Relaxed structures: Pm-3m RuAl(100) on R-3m B6O(10-11)

8 cells of RuAl(100) on 3 of B6O(10-11), with [01-1] along [10-1-2]; the film is strained by +3.8% and −4.3% in the plane and +1.0% along its normal. The learned potential PET-MAD placed the film on the substrate, for up to three pairs of terminations. DFT then relaxed up to 6 Å on each side of the interface, with the rest of the substrate held and the rest of the film rigid, and the same atoms of each slab alone.

The interface (32 Al, 144 B, 24 O and 32 Ru atoms), relaxed in r2SCAN+rVV10:
232
Lattice="7.4477 4.5773 0 -7.9436 4.5773 0 0 0 43.2" pbc="T T F"
O -7.291 4.977 7.552
O -2.161 4.977 7.552
O 2.97 4.977 7.552
B -1.438 2.268 7.857
B -5.201 3.11 7.864
B -0.07 3.11 7.864
B 5.06 3.109 7.864
B -4.251 6.845 7.857
B 0.879 6.845 7.857
B 0.027 1.421 8.271
B -6.663 3.957 8.27
B -1.533 3.957 8.27
B 3.598 3.957 8.27
B -2.786 5.998 8.271
B 2.344 5.998 8.271
B -1.545 1.151 9.167
B -4.144 2.707 9.156
B -2.483 2.679 9.168
B 0.987 2.707 9.156
B 2.647 2.679 9.168
B -5.084 4.234 9.156
B 0.046 4.234 9.156
B 5.177 4.234 9.156
B -4.358 5.728 9.167
B 0.772 5.728 9.167
B -1.827 7.284 9.156
B -0.166 7.256 9.168
B -0.023 1.477 10.041
B -6.636 3.888 10.042
B -1.506 3.888 10.042
B 3.624 3.888 10.042
B -2.837 6.055 10.041
B 2.294 6.055 10.041
B -1.53 2.213 10.597
B 3.6 2.213 10.597
B -5.14 3.147 10.561
B -0.01 3.147 10.561
B 5.121 3.147 10.561
B 0.787 6.791 10.597
O 0.68 0.417 10.809
O -2.133 4.995 10.809
O 2.997 4.995 10.809
O -4.499 3.542 11.85
O 0.632 3.542 11.85
O 5.762 3.541 11.85
B -2.272 1.757 12.044
B 2.858 1.757 12.044
B 0.045 6.334 12.044
B 1.319 0.811 12.085
B -1.494 5.388 12.085
B 3.636 5.388 12.085
B -3.79 2.481 12.618
B 1.341 2.481 12.618
B -5.124 4.653 12.618
B 0.006 4.653 12.618
B 5.137 4.653 12.618
B -1.472 7.059 12.618
B -1.34 1.285 13.485
B 0.348 1.258 13.504
B -2.272 2.801 13.485
B 2.858 2.801 13.485
B -6.664 4.319 13.504
B -1.533 4.319 13.504
B 3.597 4.319 13.504
B -2.465 5.836 13.504
B 2.665 5.836 13.504
B -4.153 5.862 13.485
B 0.977 5.862 13.485
B 0.045 7.379 13.485
B -3.811 2.468 14.372
B 1.319 2.468 14.372
B -5.146 4.64 14.372
B -0.016 4.64 14.372
B 5.115 4.64 14.372
B -1.494 7.045 14.372
B 1.28 0.787 14.946
B -2.311 1.733 14.904
B 2.819 1.733 14.904
B -1.533 5.364 14.946
B 3.597 5.364 14.946
B 0.006 6.31 14.904
O -4.437 3.579 15.14
O 0.693 3.579 15.14
O 5.824 3.579 15.14
O -1.685 2.117 16.2
O 3.445 2.117 16.2
O 0.632 6.695 16.2
B 0.541 0.333 16.394
B -3.811 3.964 16.436
B 1.319 3.964 16.436
B 6.45 3.964 16.436
B -2.272 4.91 16.394
B 2.858 4.91 16.394
B -0.976 1.057 16.968
B -2.311 3.229 16.968
B 2.819 3.229 16.968
B -3.789 5.634 16.968
B 1.341 5.634 16.968
B 0.006 7.806 16.968
B 0.541 1.377 17.835
B -6.47 4.438 17.835
B -1.34 4.438 17.835
B 3.791 4.438 17.835
B -2.272 5.955 17.835
B 2.858 5.955 17.835
B -3.85 2.895 17.855
B 1.28 2.895 17.855
B -4.782 4.412 17.855
B 0.348 4.412 17.855
B 5.478 4.412 17.855
B -1.533 7.472 17.855
B -0.998 1.044 18.722
B -2.333 3.215 18.722
B 2.798 3.215 18.722
B -3.811 5.621 18.722
B 1.319 5.621 18.722
B -0.016 7.793 18.722
B 0.502 0.309 19.255
B -3.851 3.94 19.296
B 1.28 3.94 19.296
B 6.41 3.94 19.296
B -2.311 4.886 19.255
B 2.819 4.886 19.255
O -1.624 2.155 19.49
O 3.507 2.155 19.49
O 0.693 6.732 19.49
O -1.684 5.272 20.546
O 3.44 5.264 20.546
O -6.81 5.271 20.557
B -4.587 3.48 20.747
B 0.548 3.485 20.741
B 5.672 3.503 20.749
B -0.997 2.532 20.786
B -3.818 7.111 20.78
B 1.313 7.125 20.785
B 0.501 1.816 21.306
B -6.104 4.204 21.328
B -0.974 4.205 21.3
B 4.156 4.201 21.3
B -2.32 6.394 21.298
B 2.814 6.371 21.307
B -1.034 1.479 22.229
B -3.644 2.993 22.188
B -1.962 2.979 22.206
B 1.474 3.027 22.194
B 3.16 2.956 22.205
B -4.573 4.51 22.198
B 0.55 4.535 22.176
B 5.663 4.543 22.206
B -3.855 6.038 22.191
B 1.261 6.056 22.189
B -1.349 7.616 22.193
B 0.34 7.568 22.222
B -0.994 4.223 23.023
B 4.099 4.193 23.041
B 2.809 6.336 23.04
B -2.335 6.38 23.029
B 0.52 1.793 23.053
B -6.112 4.21 23.101
B -4.561 3.422 23.618
B 1.315 7.057 23.642
B -1.023 2.58 23.692
B 0.516 3.535 23.661
O 3.337 5.191 23.731
O -1.654 5.306 23.655
B -3.826 7.071 23.671
B -2.288 8.045 23.682
O 1.214 0.761 23.767
Ru -2.564 2.72 25.341
Ru 1.035 5.053 25.314
Ru 0.443 2.136 25.428
Ru 4.333 4.428 25.408
Ru -4.72 5.984 25.366
Ru -0.915 8.292 25.404
Ru -5.456 3.297 25.535
Ru -1.55 5.504 25.631
Al 2.316 3.3 26.782
Al -1.413 0.996 26.859
Al 3.064 6.099 26.891
Al -2.797 7.172 26.91
Al -0.655 3.752 26.969
Al -3.519 4.42 26.953
Al -6.539 4.944 27.024
Al 0.162 6.696 27.043
Ru 4.152 4.387 28.34
Ru 0.424 2.106 28.414
Ru -2.507 2.662 28.398
Ru -5.402 3.235 28.418
Ru 1.236 4.93 28.38
Ru -1.696 5.52 28.447
Ru -4.637 6.123 28.378
Ru -0.943 8.394 28.414
Al -1.46 0.956 29.904
Al 2.288 3.248 29.901
Al -0.642 3.802 29.914
Al -3.587 4.38 29.895
Al -6.489 4.944 29.901
Al 3.079 6.084 29.891
Al 0.185 6.682 29.894
Al -2.782 7.248 29.902
Ru 0.404 2.092 31.387
Ru -2.513 2.665 31.387
Ru -5.429 3.237 31.387
Ru 4.128 4.381 31.387
Ru 1.211 4.953 31.387
Ru -1.706 5.525 31.387
Ru -4.622 6.098 31.387
Ru -0.899 8.386 31.387
Al -1.455 0.949 32.851
Al 2.269 3.238 32.851
Al -0.648 3.81 32.851
Al -3.565 4.382 32.851
Al -6.482 4.954 32.851
Al 3.076 6.098 32.851
Al 0.159 6.67 32.851
Al -2.758 7.243 32.851
Ru 0.404 2.092 34.409
Ru -2.513 2.664 34.409
Ru -5.429 3.236 34.409
Ru 4.128 4.381 34.409
Ru 1.211 4.953 34.409
Ru -1.706 5.525 34.409
Ru -4.622 6.097 34.409
Ru -0.899 8.386 34.409
Al -1.457 0.951 35.698
Al 2.267 3.24 35.698
Al -0.65 3.812 35.698
Al -3.567 4.384 35.698
Al -6.484 4.956 35.698
Al 3.074 6.1 35.698
Al 0.157 6.673 35.698
Al -2.76 7.245 35.698

The strained slab of Pm-3m RuAl(100) alone (32 Al and 32 Ru atoms), relaxed in r2SCAN+rVV10:
64
Lattice="7.4477 4.5773 0 -7.9436 4.5773 0 0 0 24" pbc="T T F"
Ru 0.239 2.398 6.899
Ru -2.378 2.47 6.899
Ru -5.594 3.543 6.899
Ru 3.963 4.687 6.899
Ru 1.346 4.759 6.899
Ru -1.87 5.832 6.899
Ru -4.488 5.904 6.899
Ru -0.764 8.192 6.899
Al -1.399 0.9 8.391
Al 2.325 3.189 8.391
Al -0.74 3.969 8.391
Al -3.509 4.333 8.392
Al -6.573 5.114 8.391
Al 2.984 6.258 8.392
Al 0.215 6.622 8.392
Al -2.85 7.402 8.391
Ru 0.37 2.201 9.83
Ru -2.509 2.668 9.83
Ru -5.463 3.346 9.83
Ru 4.094 4.49 9.83
Ru 1.215 4.957 9.83
Ru -1.74 5.635 9.83
Ru -4.619 6.101 9.83
Ru -0.895 8.389 9.83
Al -1.452 0.986 11.334
Al 2.272 3.275 11.334
Al -0.687 3.883 11.334
Al -3.562 4.42 11.334
Al -6.521 5.027 11.334
Al 3.037 6.172 11.334
Al 0.162 6.708 11.334
Al -2.797 7.316 11.334
Ru 0.389 2.148 12.809
Ru -2.528 2.721 12.809
Ru -5.445 3.293 12.809
Ru 4.113 4.437 12.809
Ru 1.196 5.009 12.809
Ru -1.721 5.582 12.809
Ru -4.638 6.154 12.809
Ru -0.914 8.442 12.809
Al -1.47 1.005 14.273
Al 2.253 3.294 14.273
Al -0.664 3.866 14.273
Al -3.58 4.438 14.273
Al -6.497 5.01 14.273
Al 3.06 6.154 14.273
Al 0.143 6.727 14.273
Al -2.773 7.299 14.273
Ru 0.389 2.148 15.831
Ru -2.528 2.72 15.831
Ru -5.445 3.292 15.831
Ru 4.113 4.437 15.831
Ru 1.196 5.009 15.831
Ru -1.721 5.581 15.831
Ru -4.638 6.153 15.831
Ru -0.914 8.442 15.831
Al -1.472 1.007 17.12
Al 2.252 3.296 17.12
Al -0.665 3.868 17.12
Al -3.582 4.44 17.12
Al -6.499 5.012 17.12
Al 3.059 6.156 17.12
Al 0.142 6.729 17.12
Al -2.775 7.301 17.12

The interface (32 Al, 144 B, 24 O and 32 Ru atoms), relaxed in r2SCAN+rVV10:
232
Lattice="7.4477 4.5773 0 -7.9436 4.5773 0 0 0 43.2" pbc="T T F"
O -7.291 4.977 7.512
O -2.161 4.977 7.512
O 2.97 4.977 7.512
B -1.438 2.268 7.817
B -5.201 3.11 7.824
B -0.07 3.11 7.824
B 5.06 3.109 7.824
B -4.251 6.845 7.817
B 0.879 6.845 7.817
B 0.027 1.421 8.23
B -6.663 3.957 8.23
B -1.533 3.957 8.23
B 3.598 3.957 8.23
B -2.786 5.998 8.23
B 2.344 5.998 8.23
B -1.545 1.151 9.127
B -4.144 2.707 9.116
B -2.483 2.679 9.127
B 0.987 2.707 9.116
B 2.647 2.679 9.127
B -5.084 4.234 9.116
B 0.046 4.234 9.116
B 5.177 4.234 9.116
B -4.358 5.728 9.127
B 0.772 5.728 9.127
B -1.827 7.284 9.116
B -0.166 7.256 9.127
B -0.023 1.477 10.001
B -6.636 3.888 10.002
B -1.506 3.888 10.002
B 3.624 3.888 10.002
B -2.837 6.055 10.001
B 2.294 6.055 10.001
B -5.14 3.147 10.521
B -0.01 3.147 10.521
B 5.121 3.147 10.521
B -1.53 2.213 10.557
B 3.6 2.213 10.557
B 0.787 6.791 10.557
O 0.68 0.417 10.768
O -2.133 4.995 10.768
O 2.997 4.995 10.768
O -4.499 3.542 11.81
O 0.632 3.542 11.81
O 5.762 3.541 11.81
B 1.319 0.811 12.045
B -2.272 1.757 12.004
B 2.858 1.757 12.004
B -1.494 5.388 12.045
B 3.636 5.388 12.045
B 0.045 6.334 12.004
B -3.79 2.481 12.578
B 1.341 2.481 12.578
B -5.124 4.653 12.578
B 0.006 4.653 12.578
B 5.137 4.653 12.578
B -1.472 7.059 12.578
B -1.34 1.285 13.445
B -2.272 2.801 13.445
B 2.858 2.801 13.445
B -4.153 5.862 13.445
B 0.977 5.862 13.445
B 0.045 7.379 13.445
B 0.348 1.258 13.464
B -6.664 4.319 13.464
B -1.533 4.319 13.464
B 3.597 4.319 13.464
B -2.465 5.836 13.464
B 2.665 5.836 13.464
B -3.811 2.468 14.332
B 1.319 2.468 14.332
B -5.146 4.64 14.332
B -0.016 4.64 14.332
B 5.115 4.64 14.332
B -1.494 7.045 14.332
B 1.28 0.787 14.906
B -2.311 1.733 14.864
B 2.819 1.733 14.864
B -1.533 5.364 14.906
B 3.597 5.364 14.906
B 0.006 6.31 14.864
O -4.437 3.579 15.1
O 0.693 3.579 15.1
O 5.824 3.579 15.1
O -1.685 2.117 16.16
O 3.445 2.117 16.16
O 0.632 6.695 16.16
B 0.541 0.333 16.354
B -3.811 3.964 16.396
B 1.319 3.964 16.396
B 6.45 3.964 16.396
B -2.272 4.91 16.354
B 2.858 4.91 16.354
B -0.976 1.057 16.928
B -2.311 3.229 16.928
B 2.819 3.229 16.928
B -3.789 5.634 16.928
B 1.341 5.634 16.928
B 0.006 7.806 16.928
B 0.541 1.377 17.795
B -3.85 2.895 17.815
B 1.28 2.895 17.815
B -6.47 4.438 17.795
B -4.782 4.412 17.815
B -1.34 4.438 17.795
B 0.348 4.412 17.815
B 3.791 4.438 17.795
B 5.478 4.412 17.815
B -2.272 5.955 17.795
B 2.858 5.955 17.795
B -1.533 7.472 17.815
B -0.998 1.044 18.682
B -2.333 3.215 18.682
B 2.798 3.215 18.682
B -3.811 5.621 18.682
B 1.319 5.621 18.682
B -0.016 7.793 18.682
B 0.502 0.309 19.214
B -2.311 4.886 19.214
B 2.819 4.886 19.214
B -3.851 3.94 19.256
B 1.28 3.94 19.256
B 6.41 3.94 19.256
O -1.624 2.155 19.45
O 3.507 2.155 19.45
O 0.693 6.732 19.45
O 1.161 0.717 20.497
O -1.699 5.264 20.515
O 3.426 5.261 20.516
B -0.99 2.539 20.736
B -4.576 3.476 20.713
B 0.54 3.507 20.717
B 5.654 3.478 20.686
B 1.316 7.128 20.738
B 4.112 2.527 20.753
B 0.52 1.824 21.268
B -6.084 4.222 21.268
B -0.993 4.206 21.284
B 4.138 4.195 21.267
B -2.329 6.379 21.268
B 2.8 6.37 21.283
B -1.021 1.457 22.13
B -1.975 2.946 22.148
B 5.67 4.531 22.113
B -1.342 7.602 22.114
B 0.34 7.596 22.133
B -3.655 2.979 22.16
B 3.155 2.973 22.191
B 1.466 3.058 22.18
B -4.552 4.506 22.175
B 0.511 4.551 22.173
B -3.862 6.049 22.192
B 1.233 6.071 22.156
B 0.506 1.806 23.015
B -6.1 4.224 23.019
B -1.051 4.181 23.039
B 4.154 4.203 23.002
B 2.76 6.335 23.037
B -2.312 6.396 23.004
B 5.689 3.504 23.527
B -1.036 2.489 23.551
B -4.625 3.427 23.617
B 0.463 3.471 23.632
B 1.258 7.122 23.562
O 1.301 0.806 23.728
B 4.173 2.567 23.651
O 3.375 5.204 23.749
O -1.759 5.257 23.764
Al 2.042 1.328 25.356
Al 2.963 4.428 25.405
Al -2.729 5.318 25.401
Al -3.53 2.571 25.525
Al 6.006 3.761 25.539
Al 0.104 5.003 25.487
Al -0.926 1.939 25.578
Al 0.74 7.598 25.578
Ru 3.985 2.52 26.475
Ru 1.077 3.151 26.648
Ru -4.733 4.257 26.736
Ru 0.296 0.271 26.949
Ru -1.798 3.745 26.996
Ru 4.776 5.394 26.982
Ru 1.944 5.989 26.973
Ru -1.043 6.519 26.994
Al 2.186 1.447 28.267
Al 2.933 4.165 28.318
Al -2.977 5.448 28.343
Al -0.748 2 28.406
Al -3.686 2.604 28.405
Al 5.84 3.671 28.4
Al 0.098 4.816 28.403
Al 0.866 7.71 28.41
Ru 0.276 0.261 29.898
Ru 4.003 2.556 29.86
Ru 1.106 3.102 29.858
Ru -1.833 3.716 29.903
Ru -4.76 4.293 29.864
Ru 4.81 5.417 29.897
Ru 1.916 5.971 29.893
Ru -1.02 6.548 29.909
Al 2.144 1.407 31.352
Al -0.773 1.98 31.352
Al -3.689 2.552 31.352
Al 5.868 3.696 31.352
Al 2.951 4.268 31.352
Al 0.034 4.84 31.352
Al -2.882 5.412 31.352
Al 0.841 7.701 31.352
Ru 0.286 0.266 32.853
Ru 4.009 2.554 32.853
Ru 1.093 3.127 32.853
Ru -1.824 3.699 32.853
Ru -4.741 4.271 32.853
Ru 4.816 5.415 32.853
Ru 1.9 5.987 32.853
Ru -1.017 6.559 32.853
Al 2.146 1.409 34.335
Al -0.771 1.981 34.335
Al -3.688 2.553 34.335
Al 5.87 3.698 34.335
Al 2.953 4.27 34.335
Al 0.036 4.842 34.335
Al -2.881 5.414 34.335
Al 0.843 7.703 34.335
Ru 0.285 0.266 35.746
Ru 4.009 2.554 35.746
Ru 1.092 3.126 35.746
Ru -1.824 3.699 35.746
Ru -4.741 4.271 35.746
Ru 4.816 5.415 35.746
Ru 1.899 5.987 35.746
Ru -1.018 6.559 35.746

The strained slab of Pm-3m RuAl(100) alone (32 Al and 32 Ru atoms), relaxed in r2SCAN+rVV10:
64
Lattice="7.4477 4.5773 0 -7.9436 4.5773 0 0 0 24" pbc="T T F"
Al 2.126 1.415 6.926
Al -0.791 1.988 6.926
Al -3.708 2.56 6.926
Al 5.85 3.704 6.926
Al 2.933 4.276 6.926
Al 0.016 4.848 6.926
Al -2.901 5.42 6.926
Al 0.823 7.709 6.926
Ru 0.264 0.271 8.173
Ru 3.988 2.56 8.173
Ru 1.071 3.132 8.173
Ru -1.846 3.704 8.173
Ru -4.763 4.276 8.173
Ru 4.795 5.42 8.173
Ru 1.878 5.993 8.173
Ru -1.039 6.565 8.173
Al 2.126 1.415 9.738
Al -0.791 1.988 9.738
Al -3.708 2.56 9.738
Al 5.85 3.704 9.738
Al 2.933 4.276 9.738
Al 0.016 4.848 9.738
Al -2.901 5.42 9.738
Al 0.823 7.709 9.738
Ru 0.264 0.271 11.231
Ru 3.988 2.56 11.231
Ru 1.071 3.132 11.231
Ru -1.846 3.704 11.231
Ru -4.763 4.276 11.231
Ru 4.795 5.42 11.231
Ru 1.878 5.993 11.231
Ru -1.039 6.565 11.231
Al 2.126 1.415 12.702
Al -0.791 1.987 12.702
Al -3.708 2.559 12.702
Al 5.849 3.703 12.702
Al 2.933 4.276 12.702
Al 0.016 4.848 12.702
Al -2.901 5.42 12.702
Al 0.823 7.709 12.702
Ru 0.267 0.273 14.203
Ru 3.991 2.562 14.203
Ru 1.074 3.134 14.203
Ru -1.843 3.706 14.203
Ru -4.76 4.278 14.203
Ru 4.798 5.423 14.203
Ru 1.881 5.995 14.203
Ru -1.036 6.567 14.203
Al 2.127 1.417 15.685
Al -0.789 1.989 15.685
Al -3.706 2.561 15.685
Al 5.851 3.705 15.685
Al 2.934 4.277 15.685
Al 0.018 4.849 15.685
Al -2.899 5.422 15.685
Al 0.824 7.71 15.685
Ru 0.267 0.273 17.095
Ru 3.991 2.562 17.095
Ru 1.074 3.134 17.095
Ru -1.843 3.706 17.095
Ru -4.76 4.278 17.095
Ru 4.798 5.422 17.095
Ru 1.881 5.995 17.095
Ru -1.036 6.567 17.095
